Relaxed structures: ZnIn3AsTe4

The Zn and In atoms of ZnIn3AsTe4 were arranged in different patterns on the sites that they share. All patterns used one cell of 18 atoms with 8 of these sites, and the atoms and the lattice relaxed.

ZnIn3AsTe4 (P1), P1 order with 50% unlike pairs, relaxed in HSE06 (VASP):
18
Lattice="-3.107 6.9122 -0.0088 3.1031 0.0038 -6.9314 -9.2967 -6.9095 0.0061" pbc="T T T"
Te -4.678 -1.998 -6.076
Te -1.583 4.913 -6.083
In -6.15 2.678 -5.644
In 0.052 2.676 -5.643
Te -7.665 0.449 -4.866
Te -1.463 0.448 -4.865
Te -7.597 -3.32 -3.498
Te -4.502 3.591 -3.506
In -9.215 1.327 -2.682
In -3.013 1.325 -2.681
Te -11.012 -0.769 -2.166
Te -4.81 -0.77 -2.165
In -9.343 -2.868 -1.309
In -6.248 4.043 -1.317
As -7.647 1.918 -0.654
As -1.445 1.916 -0.653
Zn -12.397 0.002 -0.009
Zn -6.195 0.001 -0.008

ZnIn3AsTe4 (P1), P1 order with 50% unlike pairs, relaxed in PBEsol (VASP):
18
Lattice="-3.0609 6.8262 -0.0089 3.0587 0.0047 -6.8539 -9.1594 -6.8238 0.0089" pbc="T T T"
Zn -9.135 -0.02 -6.84
Zn -3.025 -0.021 -6.84
Te -4.654 -1.934 -5.954
Te -1.605 4.891 -5.963
In -6.063 2.66 -5.577
In 0.047 2.659 -5.577
Te -7.506 0.382 -4.8
Te -1.396 0.381 -4.8
Te -7.429 -3.209 -3.481
Te -4.38 3.616 -3.49
In -9.093 1.303 -2.657
In -2.983 1.302 -2.657
Te -4.815 -0.773 -2.183
Te -1.765 6.052 -2.191
In -9.204 -2.82 -1.309
In -6.154 4.005 -1.318
As -7.511 1.867 -0.639
As -1.401 1.866 -0.639

ZnIn3AsTe4 (P1), P1 order with 50% unlike pairs, relaxed in r2SCAN (VASP):
18
Lattice="-3.1059 6.9099 -0.01 3.1029 0.0053 -6.9357 -9.2994 -6.9099 0.0062" pbc="T T T"
Te -4.674 -1.985 -6.079
Te -1.578 4.925 -6.088
In -6.148 2.675 -5.654
In 0.055 2.675 -5.652
Te -7.671 0.44 -4.881
Te -1.469 0.44 -4.879
Te -7.595 -3.315 -3.504
Te -4.498 3.594 -3.512
In -9.215 1.322 -2.682
In -3.012 1.322 -2.68
Te -11.028 -0.767 -2.16
Te -4.826 -0.767 -2.158
In -9.347 -2.869 -1.309
In -6.25 4.041 -1.317
As -7.636 1.904 -0.654
As -1.434 1.904 -0.652
Zn -9.295 -6.908 0.002
Zn -6.198 0.001 -0.006

ZnIn3AsTe4 (P1), P1 order with 44% unlike pairs, relaxed in HSE06 (VASP):
18
Lattice="-3.1034 6.9244 -0.002 3.1023 -0.0018 -6.9172 -9.3073 -6.9313 -0.0052" pbc="T T T"
In -3.069 -0.04 -6.907
Te -4.805 -2.121 -6.125
Te -1.652 4.838 -6.012
In 0.12 2.638 -5.617
In -6.143 2.715 -5.553
Te -7.625 0.432 -4.788
Te -1.449 0.494 -4.692
Te -4.434 3.486 -3.463
Te -7.675 -3.337 -3.429
In -9.306 1.338 -2.685
Zn -3.003 1.35 -2.644
Te -4.678 -0.713 -2.266
Te -10.893 -0.908 -2.188
In -6.21 4.061 -1.382
Zn -9.321 -2.952 -1.339
As -1.53 2.101 -0.808
As -7.721 2.007 -0.676
In -0.071 0.069 -0.077

ZnIn3AsTe4 (P1), P1 order with 44% unlike pairs, relaxed in PBEsol (VASP):
18
Lattice="-3.0562 6.8414 0.0002 3.0552 -0.0038 -6.8338 -9.1701 -6.8502 -0.009" pbc="T T T"
In -3.009 -0.056 -6.804
Te -4.805 -2.084 -6.013
Te -1.693 4.802 -5.873
In 0.107 2.625 -5.546
In -6.065 2.688 -5.472
Te -7.454 0.351 -4.709
Te -1.37 0.425 -4.591
Te -7.522 -3.238 -3.394
Te -4.297 3.482 -3.44
In -9.18 1.301 -2.666
Zn -2.966 1.317 -2.634
Te -4.649 -0.702 -2.305
Te -10.78 -0.944 -2.211
In -6.105 4.028 -1.38
Zn -9.17 -2.9 -1.338
As -1.51 2.094 -0.829
As -7.603 1.98 -0.669
In -0.071 0.067 -0.057

ZnIn3AsTe4 (P1), P1 order with 44% unlike pairs, relaxed in r2SCAN (VASP):
18
Lattice="-3.1045 6.9266 -0.0007 3.1024 -0.0035 -6.9189 -9.3059 -6.9314 -0.0062" pbc="T T T"
In -3.069 -0.04 -6.903
Te -4.819 -2.129 -6.139
Te -1.659 4.843 -6.009
In 0.12 2.64 -5.621
In -6.142 2.717 -5.555
Te -7.62 0.424 -4.788
Te -1.449 0.491 -4.674
Te -4.421 3.481 -3.463
Te -7.678 -3.334 -3.42
In -9.305 1.335 -2.682
Zn -3.001 1.356 -2.64
Te -4.671 -0.696 -2.271
Te -10.889 -0.923 -2.187
In -6.21 4.066 -1.386
Zn -9.326 -2.959 -1.345
As -1.532 2.109 -0.821
As -7.719 2.009 -0.676
In -0.073 0.075 -0.082

ZnIn3AsTe4 (P1), P1 order with 39% unlike pairs, relaxed in HSE06 (VASP):
18
Lattice="-3.1048 6.926 0.0036 3.1048 -0.007 -6.9207 -9.2993 -6.9274 -0.0035" pbc="T T T"
In -3.067 0.02 -6.9
Te -4.756 -2.091 -6.052
Te -1.502 4.836 -6.034
Zn 0.065 2.725 -5.653
In -6.157 2.639 -5.57
Te -7.677 0.415 -4.852
Te -1.309 0.551 -4.806
Te -7.686 -3.372 -3.567
Te -4.469 3.584 -3.507
In -9.303 1.331 -2.746
In -2.919 1.359 -2.634
Te -4.737 -0.802 -2.27
Te -11.021 -0.788 -2.132
In -9.401 -2.973 -1.377
In -6.139 4.072 -1.271
As -7.732 2.028 -0.713
As -1.517 1.933 -0.514
Zn -0.06 -0.005 -0.009

ZnIn3AsTe4 (P1), P1 order with 39% unlike pairs, relaxed in PBEsol (VASP):
18
Lattice="-3.0589 6.8426 0.0101 3.06 -0.0129 -6.8373 -9.1605 -6.8435 -0.0074" pbc="T T T"
In -2.999 0.008 -6.803
Zn 3.018 -0.038 -6.823
Te -4.741 -2.044 -5.921
Te -1.508 4.784 -5.907
Zn 0.051 2.696 -5.558
In -6.07 2.617 -5.492
Te -7.518 0.337 -4.783
Te -1.21 0.494 -4.723
Te -7.542 -3.274 -3.558
Te -4.33 3.607 -3.497
In -9.184 1.3 -2.73
In -2.875 1.333 -2.6
Te -4.724 -0.806 -2.312
Te -1.776 6.047 -2.138
In -9.268 -2.937 -1.362
In -6.035 4.044 -1.285
As -7.616 2.007 -0.715
As -1.494 1.886 -0.462

ZnIn3AsTe4 (P1), P1 order with 39% unlike pairs, relaxed in r2SCAN (VASP):
18
Lattice="-3.1023 6.9239 0.0076 3.1041 -0.0101 -6.9216 -9.3013 -6.9296 -0.0084" pbc="T T T"
In -3.066 0.021 -6.903
Zn 3.053 -0.017 -6.91
Te -4.764 -2.091 -6.055
Te -1.483 4.825 -6.031
Zn 0.065 2.709 -5.665
In -6.158 2.635 -5.571
Te -7.678 0.402 -4.85
Te -1.293 0.548 -4.812
Te -7.705 -3.375 -3.588
Te -4.458 3.587 -3.512
In -9.313 1.331 -2.746
In -2.907 1.357 -2.629
Te -4.742 -0.802 -2.282
Te -11.04 -0.786 -2.119
In -9.413 -2.982 -1.378
In -6.135 4.075 -1.272
As -7.733 2.031 -0.717
As -1.509 1.915 -0.495
